Relaxed structures from a DFT study of Cr(CO)6 adsorbed on bare cubic TaN(100), distorted

They can include metastable forms and reference structures, such as a clean host or a free molecule. Learned potentials proposed many of the starting structures, and made any amorphous part.

A slab (6 C, 1 Cr, 48 N, 6 O and 48 Ta atoms), relaxed in r2SCAN+rVV10 with the first 32 atoms held:
109
Lattice="12.4087 0 0 0 12.4087 0 0 0 26" pbc="T T F"
N 0 0 5
N 3.102 0 5
N 6.204 0 5
N 9.306 0 5
Ta 1.551 1.551 5
Ta 4.653 1.551 5
Ta 7.755 1.551 5
Ta 10.858 1.551 5
N 0 3.102 5
N 3.102 3.102 5
N 6.204 3.102 5
N 9.306 3.102 5
Ta 1.551 4.653 5
Ta 4.653 4.653 5
Ta 7.755 4.653 5
Ta 10.858 4.653 5
N 0 6.204 5
N 3.102 6.204 5
N 6.204 6.204 5
N 9.306 6.204 5
Ta 1.551 7.755 5
Ta 4.653 7.755 5
Ta 7.755 7.755 5
Ta 10.858 7.755 5
N 0 9.306 5
N 3.102 9.306 5
N 6.204 9.306 5
N 9.306 9.306 5
Ta 1.551 10.858 5
Ta 4.653 10.858 5
Ta 7.755 10.858 5
Ta 10.858 10.858 5
N 10.962 7.561 7.042
N 4.655 1.354 7.107
N 10.807 1.394 7.112
N 1.565 1.715 7.141
N 7.779 1.753 7.123
Ta 3.295 3.071 7.123
Ta 9.49 3.131 7.122
N 1.607 4.444 7.123
N 7.782 4.558 7.13
N 4.61 4.814 7.114
N 10.862 4.856 7.11
Ta 2.944 6.21 7.145
N 4.616 7.602 7.111
N 7.699 7.894 7.132
N 1.565 7.953 7.1
Ta 3.294 9.328 7.122
N 1.562 10.679 7.133
N 7.791 10.652 7.096
N 10.779 10.981 7.1
N 4.643 11.058 7.099
Ta 2.917 12.399 7.133
Ta 6.066 3.13 7.212
Ta 12.292 3.101 7.219
Ta 9.185 6.283 7.162
Ta 9.468 9.213 7.152
Ta 6.062 9.288 7.174
Ta 12.275 9.31 7.233
Ta 0.072 12.398 7.207
Ta 6.338 12.4 7.241
Ta 9.127 12.398 7.153
Ta 0.173 6.191 7.251
Ta 6.261 6.225 7.374
Ta 1.421 1.442 9.247
Ta 4.734 1.549 9.191
Ta 7.692 1.464 9.211
Ta 10.991 1.478 9.228
Ta 10.944 4.578 9.198
Ta 1.503 4.68 9.213
Ta 1.467 7.653 9.204
Ta 10.85 7.762 9.231
Ta 4.733 10.917 9.181
Ta 10.993 10.943 9.22
Ta 1.422 10.956 9.241
Ta 7.696 10.961 9.243
N 3.12 3.08 9.327
N 9.339 3.071 9.336
Ta 4.795 4.668 9.326
Ta 7.68 4.689 9.327
N 3.117 9.32 9.299
N 9.31 9.366 9.29
N 3.083 0.005 9.418
N 9.334 0.016 9.427
N 9.3 6.143 9.389
N 3.083 6.166 9.41
Ta 4.678 7.744 9.38
Ta 7.656 7.744 9.425
N 6.199 9.365 9.423
N 6.263 3.024 9.515
N 0.045 9.293 9.526
N 0.053 3.088 9.619
N 12.367 6.166 9.614
N 6.152 0.032 9.695
N 12.405 12.396 9.965
N 6.256 5.403 10.639
C 6.284 6.784 10.843
O 5.023 7.296 11.233
O 10.623 7.825 11.438
O 7.729 10.614 11.497
C 9.476 7.772 11.763
C 7.679 9.488 11.875
Cr 7.831 7.772 12.486
C 8.052 5.907 12.811
O 8.267 4.793 12.96
C 6.176 7.791 13.489
C 8.665 8.308 14.043
O 5.254 7.829 14.154
O 9.228 8.665 14.977

A slab (6 C, 1 Cr, 48 N, 6 O and 48 Ta atoms), relaxed in r2SCAN+rVV10 with the first 32 atoms held:
109
Lattice="12.4087 0 0 0 12.4087 0 0 0 26" pbc="T T F"
N 0 0 5
N 3.102 0 5
N 6.204 0 5
N 9.306 0 5
Ta 1.551 1.551 5
Ta 4.653 1.551 5
Ta 7.755 1.551 5
Ta 10.858 1.551 5
N 0 3.102 5
N 3.102 3.102 5
N 6.204 3.102 5
N 9.306 3.102 5
Ta 1.551 4.653 5
Ta 4.653 4.653 5
Ta 7.755 4.653 5
Ta 10.858 4.653 5
N 0 6.204 5
N 3.102 6.204 5
N 6.204 6.204 5
N 9.306 6.204 5
Ta 1.551 7.755 5
Ta 4.653 7.755 5
Ta 7.755 7.755 5
Ta 10.858 7.755 5
N 0 9.306 5
N 3.102 9.306 5
N 6.204 9.306 5
N 9.306 9.306 5
Ta 1.551 10.858 5
Ta 4.653 10.858 5
Ta 7.755 10.858 5
Ta 10.858 10.858 5
N 4.574 1.383 7.087
N 10.796 1.364 7.097
N 1.561 1.744 7.108
N 7.808 1.735 7.113
Ta 3.261 3.117 7.141
N 1.482 4.457 7.098
N 10.917 4.854 7.056
Ta 6.423 6.194 7.089
Ta 9.108 6.188 7.087
N 4.661 7.544 7.094
N 10.865 7.59 7.07
N 1.62 7.933 7.114
Ta 9.474 9.298 7.124
N 1.595 10.652 7.14
N 7.751 10.68 7.126
N 4.617 11.033 7.101
N 10.821 11.018 7.118
Ta 2.905 12.402 7.133
Ta 9.118 12.404 7.143
Ta 6.293 0.01 7.201
Ta 6.066 3.073 7.163
Ta 9.491 3.141 7.171
Ta 12.229 3.101 7.212
N 7.755 4.465 7.19
N 4.726 4.816 7.179
Ta 0.153 6.236 7.236
Ta 2.98 6.165 7.181
N 7.775 7.925 7.171
Ta 3.313 9.29 7.173
Ta 6.068 9.278 7.227
Ta 12.294 9.3 7.225
Ta 0.101 12.398 7.176
N 9.446 6.256 9.138
Ta 4.782 1.445 9.196
Ta 7.674 1.445 9.215
Ta 1.463 1.486 9.208
Ta 10.968 1.46 9.198
Ta 1.573 4.711 9.198
Ta 1.544 7.707 9.208
Ta 1.472 10.932 9.235
Ta 11.001 10.897 9.22
Ta 4.786 10.978 9.219
Ta 7.655 10.971 9.236
N 6.267 3.084 9.346
Ta 4.359 4.631 9.28
Ta 10.809 4.569 9.29
Ta 10.957 7.875 9.259
Ta 4.685 7.966 9.258
N 9.338 9.412 9.302
N 3.089 0.002 9.426
N 3.072 2.969 9.391
N 9.298 2.972 9.366
N 6.151 6.218 9.402
N 3.117 9.403 9.414
N 9.326 12.384 9.423
N 0.04 3.102 9.514
N -0.001 6.201 9.492
N 3.104 6.325 9.472
Ta 7.92 7.723 9.52
N 6.31 9.338 9.48
Ta 7.909 4.689 9.556
N 0.112 9.322 9.607
N 0.009 0.01 9.831
N 6.221 0.029 9.921
C 6.28 5.551 10.706
O 5.164 4.922 11.1
C 9.164 7.48 11.212
O 10.385 4.695 11.427
C 9.184 5.02 11.353
O 10.377 7.743 11.354
O 5.199 7.828 11.494
C 6.27 7.316 11.735
Cr 7.757 6.256 11.947
C 7.145 4.98 13.207
C 8.613 7 13.441
O 6.819 4.221 13.994
O 9.143 7.468 14.341

A slab (6 C, 1 Cr, 48 N, 6 O and 48 Ta atoms), relaxed in r2SCAN+rVV10 with the first 32 atoms held:
109
Lattice="12.4087 0 0 0 12.4087 0 0 0 26" pbc="T T F"
N 0 0 5
N 3.102 0 5
N 6.204 0 5
N 9.306 0 5
Ta 1.551 1.551 5
Ta 4.653 1.551 5
Ta 7.755 1.551 5
Ta 10.858 1.551 5
N 0 3.102 5
N 3.102 3.102 5
N 6.204 3.102 5
N 9.306 3.102 5
Ta 1.551 4.653 5
Ta 4.653 4.653 5
Ta 7.755 4.653 5
Ta 10.858 4.653 5
N 0 6.204 5
N 3.102 6.204 5
N 6.204 6.204 5
N 9.306 6.204 5
Ta 1.551 7.755 5
Ta 4.653 7.755 5
Ta 7.755 7.755 5
Ta 10.858 7.755 5
N 0 9.306 5
N 3.102 9.306 5
N 6.204 9.306 5
N 9.306 9.306 5
Ta 1.551 10.858 5
Ta 4.653 10.858 5
Ta 7.755 10.858 5
Ta 10.858 10.858 5
N 4.643 1.337 7.098
N 10.826 1.399 7.14
N 1.6 1.713 7.104
N 7.795 1.745 7.123
Ta 3.312 3.082 7.121
Ta 9.462 3.152 7.108
N 1.612 4.473 7.103
N 7.731 4.524 7.102
N 4.625 4.821 7.122
N 10.896 4.845 7.12
Ta 2.916 6.226 7.143
Ta 9.163 6.213 7.127
N 4.625 7.611 7.123
N 10.887 7.574 7.114
N 7.727 7.885 7.12
N 1.586 7.973 7.113
Ta 9.461 9.265 7.109
Ta 3.292 9.355 7.123
N 1.546 10.68 7.107
N 7.778 10.672 7.09
N 10.837 11.019 7.132
N 4.665 11.075 7.096
Ta 9.145 12.403 7.131
Ta 0.139 0.007 7.212
Ta 6.052 3.113 7.207
Ta 12.333 3.1 7.217
Ta 0.164 6.221 7.21
Ta 6.061 9.302 7.226
Ta 2.913 12.389 7.155
Ta 12.29 9.303 7.26
Ta 6.355 12.405 7.256
Ta 6.291 6.203 7.386
Ta 7.652 1.484 9.2
Ta 1.428 1.608 9.215
Ta 4.715 1.616 9.188
Ta 10.982 1.665 9.235
Ta 1.458 4.568 9.216
Ta 11.014 4.56 9.22
Ta 1.476 7.778 9.203
Ta 4.73 10.792 9.193
Ta 10.982 10.767 9.217
Ta 1.467 10.869 9.203
Ta 7.684 10.938 9.235
N 9.309 0.028 9.346
N 9.329 3.107 9.346
Ta 4.756 4.757 9.334
N 9.413 6.202 9.316
Ta 4.711 7.655 9.316
Ta 10.984 7.82 9.266
N 9.332 9.338 9.295
N 3.078 0.018 9.363
N 3.127 3.113 9.371
Ta 7.777 4.701 9.405
N 3.02 6.188 9.355
Ta 7.74 7.683 9.423
N 3.127 9.3 9.366
N 6.238 3.112 9.532
N 0.009 6.186 9.55
N 6.216 9.264 9.503
N 6.098 0.018 9.619
N 12.369 0.011 9.579
N 0.087 9.33 9.729
N 0.034 3.101 9.899
N 5.43 6.232 10.649
C 6.814 6.308 10.846
O 7.385 5.088 11.262
O 10.585 7.765 11.489
O 7.831 10.724 11.464
C 7.804 9.585 11.813
C 9.463 7.724 11.882
Cr 7.759 7.931 12.511
C 5.896 8.227 12.694
O 4.78 8.49 12.703
C 7.642 6.285 13.527
C 8.301 8.715 14.091
O 7.582 5.378 14.211
O 8.669 9.238 15.044

A slab (6 C, 1 Cr, 48 N, 6 O and 48 Ta atoms), relaxed in r2SCAN+rVV10 with the first 32 atoms held:
109
Lattice="12.4087 0 0 0 12.4087 0 0 0 26" pbc="T T F"
N 0 0 5
N 3.102 0 5
N 6.204 0 5
N 9.306 0 5
Ta 1.551 1.551 5
Ta 4.653 1.551 5
Ta 7.755 1.551 5
Ta 10.858 1.551 5
N 0 3.102 5
N 3.102 3.102 5
N 6.204 3.102 5
N 9.306 3.102 5
Ta 1.551 4.653 5
Ta 4.653 4.653 5
Ta 7.755 4.653 5
Ta 10.858 4.653 5
N 0 6.204 5
N 3.102 6.204 5
N 6.204 6.204 5
N 9.306 6.204 5
Ta 1.551 7.755 5
Ta 4.653 7.755 5
Ta 7.755 7.755 5
Ta 10.858 7.755 5
N 0 9.306 5
N 3.102 9.306 5
N 6.204 9.306 5
N 9.306 9.306 5
Ta 1.551 10.858 5
Ta 4.653 10.858 5
Ta 7.755 10.858 5
Ta 10.858 10.858 5
Ta 2.933 0.017 7.135
N 4.671 1.373 7.117
N 10.894 1.36 7.075
N 1.524 1.718 7.141
N 7.733 1.756 7.111
Ta 3.24 3.068 7.124
N 7.767 4.448 7.123
N 1.557 4.485 7.085
N 4.611 4.825 7.124
N 10.823 4.844 7.107
Ta 2.933 6.221 7.124
Ta 9.101 6.18 7.148
N 4.648 7.574 7.15
N 10.834 7.557 7.131
N 1.558 7.945 7.137
N 7.804 7.917 7.1
Ta 3.279 9.307 7.12
Ta 9.503 9.296 7.125
N 1.59 10.666 7.081
N 7.824 10.704 7.103
N 4.659 11.033 7.112
N 10.824 11.055 7.099
Ta 6.355 0.006 7.213
Ta 9.127 0.049 7.159
Ta 9.466 3.084 7.216
Ta 12.247 3.106 7.186
Ta 6.337 6.189 7.186
Ta 6.13 9.305 7.207
Ta 12.284 9.318 7.244
Ta 0.195 12.392 7.194
Ta 6.065 3.106 7.26
Ta 0.123 6.203 7.253
Ta 7.696 1.59 9.213
Ta 10.799 1.643 9.222
Ta 4.762 4.579 9.214
Ta 7.698 4.639 9.218
Ta 1.454 4.742 9.23
Ta 10.875 4.675 9.194
Ta 1.458 7.675 9.22
Ta 7.646 7.839 9.224
Ta 10.928 7.783 9.22
Ta 4.795 7.861 9.249
Ta 4.799 10.743 9.222
Ta 7.646 10.772 9.224
Ta 10.936 10.783 9.188
N 3.244 12.371 9.244
Ta 4.762 1.625 9.258
N 3.12 3.111 9.329
N 3.111 6.213 9.345
Ta 1.497 10.904 9.293
N 12.228 0.013 9.372
N 0.001 3.089 9.413
N 9.271 6.239 9.395
N 3.126 9.292 9.358
N 9.329 9.3 9.432
N 9.264 12.382 9.368
Ta 1.535 1.386 9.524
N 9.283 3.164 9.54
N 6.211 12.401 9.538
N 6.182 6.208 9.567
N 0.043 9.286 9.612
N 6.262 3.136 9.736
N 12.313 6.221 9.653
N 6.231 9.301 9.937
C 1.588 0.243 11.185
O 1.597 11.391 11.361
O 1.554 4.521 11.455
O 4.363 1.612 11.631
O 11.112 1.639 11.611
C 1.549 3.403 11.859
C 3.321 1.66 12.176
C 12.156 1.676 12.153
Cr 1.532 1.789 12.678
C 1.508 0.247 13.822
C 1.529 2.768 14.266
O 1.495 11.743 14.503
O 1.527 3.39 15.228

A slab (6 C, 1 Cr, 48 N, 6 O and 48 Ta atoms), relaxed in r2SCAN+rVV10 with the first 32 atoms held:
109
Lattice="12.4087 0 0 0 12.4087 0 0 0 26" pbc="T T F"
N 0 0 5
N 3.102 0 5
N 6.204 0 5
N 9.306 0 5
Ta 1.551 1.551 5
Ta 4.653 1.551 5
Ta 7.755 1.551 5
Ta 10.858 1.551 5
N 0 3.102 5
N 3.102 3.102 5
N 6.204 3.102 5
N 9.306 3.102 5
Ta 1.551 4.653 5
Ta 4.653 4.653 5
Ta 7.755 4.653 5
Ta 10.858 4.653 5
N 0 6.204 5
N 3.102 6.204 5
N 6.204 6.204 5
N 9.306 6.204 5
Ta 1.551 7.755 5
Ta 4.653 7.755 5
Ta 7.755 7.755 5
Ta 10.858 7.755 5
N 0 9.306 5
N 3.102 9.306 5
N 6.204 9.306 5
N 9.306 9.306 5
Ta 1.551 10.858 5
Ta 4.653 10.858 5
Ta 7.755 10.858 5
Ta 10.858 10.858 5
N 4.645 1.356 7.108
N 7.81 1.72 7.123
N 1.521 1.753 7.088
Ta 9.505 3.125 7.119
N 1.613 4.464 7.113
N 7.809 4.514 7.132
N 4.596 4.801 7.112
N 10.846 4.875 7.106
N 4.628 7.601 7.098
N 10.918 7.566 7.108
N 1.563 7.95 7.081
N 7.694 7.931 7.126
Ta 9.466 9.247 7.137
Ta 12.224 9.301 7.095
N 1.567 10.687 7.106
N 7.779 10.668 7.107
N 4.599 11.064 7.121
Ta 0.163 12.402 7.104
Ta 9.184 12.374 7.116
N 10.866 1.401 7.157
Ta 3.292 3.064 7.159
Ta 6.083 3.101 7.171
Ta 12.257 3.128 7.212
Ta 2.927 6.23 7.185
Ta 6.291 6.198 7.223
Ta 9.189 6.279 7.159
Ta 3.285 9.328 7.164
Ta 6.039 9.329 7.178
N 10.845 10.967 7.19
Ta 6.307 12.403 7.212
Ta 2.901 0.02 7.277
Ta 0.178 6.217 7.258
N 12.379 0.025 9.219
Ta 4.745 1.472 9.226
Ta 7.632 1.46 9.213
Ta 10.932 4.616 9.184
Ta 1.458 4.675 9.213
Ta 4.774 4.732 9.232
Ta 7.645 4.754 9.235
Ta 7.625 7.64 9.235
Ta 4.762 7.662 9.225
N 0.029 9.294 9.178
Ta 4.769 10.915 9.226
Ta 7.666 10.94 9.202
N 9.266 0.003 9.315
Ta 1.633 1.467 9.284
Ta 1.541 7.663 9.254
N 3.13 9.314 9.319
N 9.267 9.329 9.301
Ta 10.901 1.584 9.409
N 3.145 3.104 9.374
N 9.299 3.093 9.351
N 9.295 6.196 9.448
Ta 10.847 7.82 9.371
Ta 1.52 10.912 9.37
N 0.057 3.072 9.522
N 6.233 3.101 9.539
N 3.116 6.155 9.473
N 6.227 9.291 9.537
N 3.194 12.359 9.518
N 12.354 6.194 9.573
Ta 10.904 10.863 9.749
N 6.206 12.402 9.846
N 6.196 6.196 9.929
O 10.918 1.065 11.313
O 1.535 1.069 11.432
O 1.53 8.133 11.405
O 10.976 8.314 11.354
C 11.237 9.593 11.417
C 10.924 12.107 11.482
C 1.175 9.257 11.693
C 1.204 12.332 11.679
Cr 0.314 10.781 11.966
C 10.713 11.532 12.731
O 10.105 11.457 13.739
C 0.7 10.774 13.79
O 0.959 10.758 14.906

A slab (48 N and 48 Ta atoms), relaxed in r2SCAN+rVV10 with the first 32 atoms held:
96
Lattice="12.4087 0 0 0 12.4087 0 0 0 22" pbc="T T F"
N 0 0 5
N 3.102 0 5
N 6.204 0 5
N 9.306 0 5
Ta 1.551 1.551 5
Ta 4.653 1.551 5
Ta 7.755 1.551 5
Ta 10.858 1.551 5
N 0 3.102 5
N 3.102 3.102 5
N 6.204 3.102 5
N 9.306 3.102 5
Ta 1.551 4.653 5
Ta 4.653 4.653 5
Ta 7.755 4.653 5
Ta 10.858 4.653 5
N 0 6.204 5
N 3.102 6.204 5
N 6.204 6.204 5
N 9.306 6.204 5
Ta 1.551 7.755 5
Ta 4.653 7.755 5
Ta 7.755 7.755 5
Ta 10.858 7.755 5
N 0 9.306 5
N 3.102 9.306 5
N 6.204 9.306 5
N 9.306 9.306 5
Ta 1.551 10.858 5
Ta 4.653 10.858 5
Ta 7.755 10.858 5
Ta 10.858 10.858 5
Ta 2.905 0 7.122
Ta 9.11 0 7.12
N 4.605 1.372 7.106
N 10.811 1.371 7.106
N 1.564 1.742 7.138
N 7.768 1.741 7.139
N 1.563 4.463 7.138
N 7.768 4.463 7.138
N 4.607 4.833 7.106
N 10.811 4.833 7.107
Ta 2.906 6.204 7.12
Ta 9.111 6.204 7.12
N 4.606 7.575 7.106
N 10.81 7.575 7.106
N 1.564 7.945 7.138
N 7.769 7.945 7.138
N 1.563 10.666 7.138
N 7.768 10.667 7.139
N 4.606 11.037 7.105
N 10.811 11.037 7.105
Ta 0.083 0 7.214
Ta 6.286 0 7.213
Ta 3.281 3.103 7.155
Ta 6.066 3.102 7.214
Ta 9.485 3.102 7.155
Ta 12.27 3.102 7.214
Ta 0.084 6.204 7.214
Ta 6.289 6.204 7.215
Ta 3.282 9.306 7.156
Ta 6.066 9.306 7.213
Ta 9.486 9.306 7.155
Ta 12.271 9.306 7.213
Ta 1.417 1.454 9.239
Ta 4.748 1.51 9.215
Ta 7.62 1.453 9.239
Ta 10.952 1.514 9.215
Ta 4.747 4.689 9.214
Ta 10.951 4.689 9.214
Ta 1.417 4.75 9.238
Ta 7.621 4.75 9.238
Ta 1.416 7.658 9.238
Ta 4.747 7.72 9.214
Ta 7.621 7.658 9.238
Ta 10.951 7.719 9.214
Ta 4.748 10.899 9.215
Ta 10.951 10.896 9.214
Ta 1.417 10.954 9.238
Ta 7.619 10.955 9.239
N 3.114 3.102 9.329
N 9.319 3.102 9.329
N 3.114 9.307 9.328
N 9.318 9.306 9.329
N 3.073 0 9.397
N 9.277 0 9.395
N 3.073 6.204 9.395
N 9.277 6.204 9.395
N 0.03 3.102 9.585
N 6.234 3.102 9.584
N 0.03 9.306 9.584
N 6.233 9.307 9.584
N 6.157 0 9.863
N 12.36 0 9.856
N 6.155 6.204 9.851
N 12.359 6.204 9.852

A slab (6 C, 1 Cr, 48 N, 6 O and 48 Ta atoms), relaxed in rev-vdW-DF2 with the first 32 atoms held:
109
Lattice="12.4534 0 0 0 12.4534 0 0 0 26.0936" pbc="T T F"
N 0 0 5.018
N 3.113 0 5.018
N 6.226 0 5.018
N 9.339 0 5.018
Ta 1.557 1.557 5.018
Ta 4.67 1.557 5.018
Ta 7.783 1.557 5.018
Ta 10.897 1.557 5.018
N 0 3.113 5.018
N 3.113 3.113 5.018
N 6.226 3.113 5.018
N 9.339 3.113 5.018
Ta 1.557 4.67 5.018
Ta 4.67 4.67 5.018
Ta 7.783 4.67 5.018
Ta 10.897 4.67 5.018
N 0 6.226 5.018
N 3.113 6.226 5.018
N 6.226 6.226 5.018
N 9.339 6.226 5.018
Ta 1.557 7.783 5.018
Ta 4.67 7.783 5.018
Ta 7.783 7.783 5.018
Ta 10.897 7.783 5.018
N 0 9.339 5.018
N 3.113 9.339 5.018
N 6.226 9.339 5.018
N 9.339 9.339 5.018
Ta 1.557 10.897 5.018
Ta 4.67 10.897 5.018
Ta 7.783 10.897 5.018
Ta 10.897 10.897 5.018
N 4.647 1.39 7.132
N 10.875 1.377 7.139
N 7.82 1.728 7.143
N 1.517 4.488 7.139
N 10.93 4.855 7.097
Ta 6.419 6.221 7.134
Ta 9.141 6.223 7.124
N 4.673 7.589 7.131
N 10.9 7.629 7.106
N 4.666 11.069 7.146
Ta 6.347 0.008 7.245
N 1.562 1.734 7.151
Ta 3.262 3.104 7.177
Ta 6.098 3.109 7.189
Ta 9.517 3.134 7.187
Ta 12.296 3.119 7.239
N 7.787 4.496 7.203
N 4.71 4.828 7.176
Ta 2.987 6.203 7.213
N 1.602 7.951 7.154
N 7.788 7.953 7.181
Ta 3.298 9.335 7.207
Ta 6.094 9.312 7.241
Ta 9.493 9.339 7.158
Ta 12.341 9.332 7.241
N 1.596 10.712 7.169
N 7.778 10.733 7.157
N 10.887 11.056 7.155
Ta 0.132 12.447 7.213
Ta 9.189 12.45 7.191
Ta 2.963 12.451 7.183
Ta 0.129 6.247 7.254
Ta 4.739 1.496 9.239
Ta 7.729 1.477 9.249
Ta 10.981 1.501 9.242
Ta 1.581 4.707 9.248
N 9.49 6.259 9.185
Ta 1.507 1.519 9.26
Ta 4.432 4.613 9.306
Ta 10.89 4.593 9.337
Ta 1.568 7.755 9.261
Ta 10.985 7.892 9.311
Ta 4.684 7.975 9.306
Ta 1.507 10.946 9.276
Ta 11.017 10.92 9.256
Ta 4.753 10.974 9.258
Ta 7.714 10.99 9.269
N 9.342 3.009 9.41
N 6.275 3.107 9.386
N 9.37 9.451 9.359
N 3.102 0 9.519
N 3.079 3.002 9.488
N 0.02 6.226 9.521
N 6.18 6.232 9.451
N 3.119 6.306 9.498
Ta 7.952 7.76 9.54
N 3.117 9.426 9.493
N 6.318 9.369 9.495
N 9.362 12.44 9.491
N 0.041 3.104 9.563
Ta 7.957 4.711 9.592
N 0.091 9.36 9.622
N 0.011 0.011 9.737
N 6.22 0.028 9.777
C 6.31 5.575 10.764
O 5.196 4.935 11.156
C 9.194 7.512 11.253
C 9.22 5.043 11.406
O 10.415 7.777 11.406
O 10.432 4.723 11.476
O 5.217 7.866 11.545
C 6.298 7.355 11.78
Cr 7.79 6.283 11.992
C 7.195 4.996 13.256
C 8.624 7.038 13.504
O 6.88 4.223 14.047
O 9.134 7.51 14.424

A slab (6 C, 1 Cr, 48 N, 6 O and 48 Ta atoms), relaxed in vdW-DF2 with the first 32 atoms held:
109
Lattice="12.7711 0 0 0 12.7711 0 0 0 26.7592" pbc="T T F"
N 0 0 5.146
N 3.193 0 5.146
N 6.385 0 5.146
N 9.578 0 5.146
Ta 1.596 1.596 5.146
Ta 4.789 1.596 5.146
Ta 7.981 1.596 5.146
Ta 11.175 1.596 5.146
N 0 3.193 5.146
N 3.193 3.193 5.146
N 6.385 3.193 5.146
N 9.578 3.193 5.146
Ta 1.596 4.789 5.146
Ta 4.789 4.789 5.146
Ta 7.981 4.789 5.146
Ta 11.175 4.789 5.146
N 0 6.385 5.146
N 3.193 6.385 5.146
N 6.385 6.385 5.146
N 9.578 6.385 5.146
Ta 1.596 7.981 5.146
Ta 4.789 7.981 5.146
Ta 7.981 7.981 5.146
Ta 11.175 7.981 5.146
N 0 9.578 5.146
N 3.193 9.578 5.146
N 6.385 9.578 5.146
N 9.578 9.578 5.146
Ta 1.596 11.175 5.146
Ta 4.789 11.175 5.146
Ta 7.981 11.175 5.146
Ta 11.175 11.175 5.146
N 4.766 11.27 7.25
Ta 3.014 0.05 7.334
N 4.861 1.559 7.283
N 11.013 1.657 7.253
N 7.892 1.776 7.327
Ta 0.078 2.962 7.338
N 1.58 4.824 7.298
N 11.227 4.773 7.313
Ta 9.321 6.217 7.335
Ta 6.346 6.36 7.305
N 10.991 7.832 7.29
N 1.747 7.922 7.308
Ta 6.225 9.389 7.339
Ta 9.677 9.546 7.33
N 1.74 10.95 7.317
N 7.923 10.947 7.286
Ta 0.03 12.736 7.344
N 2.01 1.978 7.395
Ta 9.381 3.419 7.361
Ta 3.499 3.469 7.373
Ta 6.395 3.507 7.445
Ta 3.467 6.406 7.397
Ta 12.718 6.534 7.389
N 7.956 7.998 7.376
Ta 3.442 9.382 7.394
Ta 12.724 9.473 7.402
N 11.182 11.206 7.352
Ta 9.479 12.725 7.388
Ta 6.572 12.754 7.374
N 4.937 7.836 8.281
N 4.888 4.963 8.367
N 7.771 4.966 8.364
Ta 4.985 1.48 9.437
Ta 1.142 4.886 9.444
Ta 5.01 11.374 9.442
Ta 1.627 1.416 9.502
Ta 8.153 1.412 9.479
Ta 11.443 1.452 9.461
N 9.741 2.991 9.468
N 9.658 6.679 9.454
Ta 1.437 8.007 9.465
Ta 8.139 11.239 9.465
Ta 1.506 11.297 9.497
N 0.069 3.124 9.621
Ta 11.22 8.161 9.627
N 9.684 9.716 9.55
Ta 11.428 11.36 9.581
N 3.288 12.673 9.624
N 3.408 2.88 9.744
Ta 10.687 4.897 9.692
N 2.827 6.438 9.677
N 3.023 9.505 9.661
N 6.668 9.685 9.731
N 12.547 6.405 9.809
N 9.746 12.758 9.803
N 6.503 2.86 9.861
N 0.064 9.697 9.88
N 6.574 12.719 10.021
Ta 8.117 8.024 10.129
Ta 4.918 8.649 10.105
Ta 3.963 4.843 10.161
N 0.137 0.048 10.324
Ta 7.604 4.499 10.387
N 6.312 7.216 11.028
C 6.176 5.883 11.282
C 9.255 4.754 11.575
O 10.517 4.635 11.792
O 4.915 5.446 11.813
C 9.401 7.887 11.772
O 10.66 8.113 11.784
Cr 7.942 6.727 12.645
C 7.275 8.223 13.61
C 9.427 6.47 13.79
C 6.985 5.554 13.871
O 6.849 9.151 14.159
O 10.359 6.337 14.459
O 6.474 4.857 14.634

A slab (6 C, 1 Cr, 48 N, 6 O and 48 Ta atoms), relaxed in rev-vdW-DF2 with the first 32 atoms held:
109
Lattice="12.4534 0 0 0 12.4534 0 0 0 26.0936" pbc="T T F"
N 0 0 5.018
N 3.113 0 5.018
N 6.226 0 5.018
N 9.339 0 5.018
Ta 1.557 1.557 5.018
Ta 4.67 1.557 5.018
Ta 7.783 1.557 5.018
Ta 10.897 1.557 5.018
N 0 3.113 5.018
N 3.113 3.113 5.018
N 6.226 3.113 5.018
N 9.339 3.113 5.018
Ta 1.557 4.67 5.018
Ta 4.67 4.67 5.018
Ta 7.783 4.67 5.018
Ta 10.897 4.67 5.018
N 0 6.226 5.018
N 3.113 6.226 5.018
N 6.226 6.226 5.018
N 9.339 6.226 5.018
Ta 1.557 7.783 5.018
Ta 4.67 7.783 5.018
Ta 7.783 7.783 5.018
Ta 10.897 7.783 5.018
N 0 9.339 5.018
N 3.113 9.339 5.018
N 6.226 9.339 5.018
N 9.339 9.339 5.018
Ta 1.557 10.897 5.018
Ta 4.67 10.897 5.018
Ta 7.783 10.897 5.018
Ta 10.897 10.897 5.018
N 4.664 1.368 7.148
N 1.532 1.75 7.101
N 7.83 1.716 7.149
N 1.58 4.497 7.149
N 10.896 4.867 7.148
N 10.919 7.598 7.131
N 1.569 7.95 7.122
N 7.769 7.96 7.15
Ta 12.276 9.331 7.129
N 1.566 10.727 7.122
N 7.809 10.72 7.135
Ta 2.926 0.014 7.246
N 10.903 1.405 7.168
Ta 3.267 3.094 7.194
Ta 6.118 3.104 7.226
Ta 9.524 3.124 7.163
Ta 12.306 3.123 7.243
N 7.815 4.511 7.153
N 4.657 4.823 7.162
Ta 2.964 6.236 7.197
Ta 9.208 6.256 7.205
N 4.664 7.625 7.153
Ta 9.519 9.317 7.161
Ta 3.264 9.351 7.188
Ta 6.094 9.355 7.229
N 10.899 11.024 7.222
N 4.638 11.088 7.155
Ta 0.15 12.447 7.153
Ta 9.224 12.432 7.161
Ta 6.351 12.45 7.24
Ta 0.151 6.24 7.286
Ta 6.35 6.225 7.254
Ta 10.945 4.655 9.248
N 0.035 9.326 9.229
Ta 7.715 10.938 9.237
N 12.423 0.025 9.272
Ta 1.611 1.517 9.311
Ta 7.677 1.536 9.252
Ta 4.738 1.559 9.26
Ta 1.498 4.697 9.259
Ta 4.738 4.651 9.277
Ta 7.711 4.709 9.265
Ta 1.559 7.692 9.305
Ta 7.695 7.712 9.261
Ta 4.75 7.784 9.264
N 9.311 9.364 9.35
Ta 4.762 10.885 9.258
Ta 10.929 1.565 9.437
N 9.322 3.114 9.425
Ta 10.899 7.846 9.405
N 3.149 9.349 9.404
Ta 1.518 10.947 9.387
N 9.296 12.451 9.357
N 3.146 3.125 9.485
N 3.148 6.194 9.493
N 9.322 6.219 9.507
N 3.192 12.422 9.47
N 0.034 3.111 9.55
N 12.415 6.211 9.6
N 6.262 9.328 9.642
N 6.205 0.002 9.701
N 6.247 3.118 9.672
N 6.195 6.212 9.72
Ta 10.943 10.9 9.784
O 10.947 1.066 11.364
O 11.016 8.342 11.412
O 1.557 1.074 11.461
O 1.546 8.162 11.465
C 11.28 9.62 11.464
C 10.967 12.151 11.53
C 1.186 9.296 11.741
C 1.217 12.377 11.711
Cr 0.313 10.825 12.009
C 10.759 11.565 12.783
C 0.715 10.82 13.838
O 10.139 11.49 13.793
O 0.988 10.801 14.959
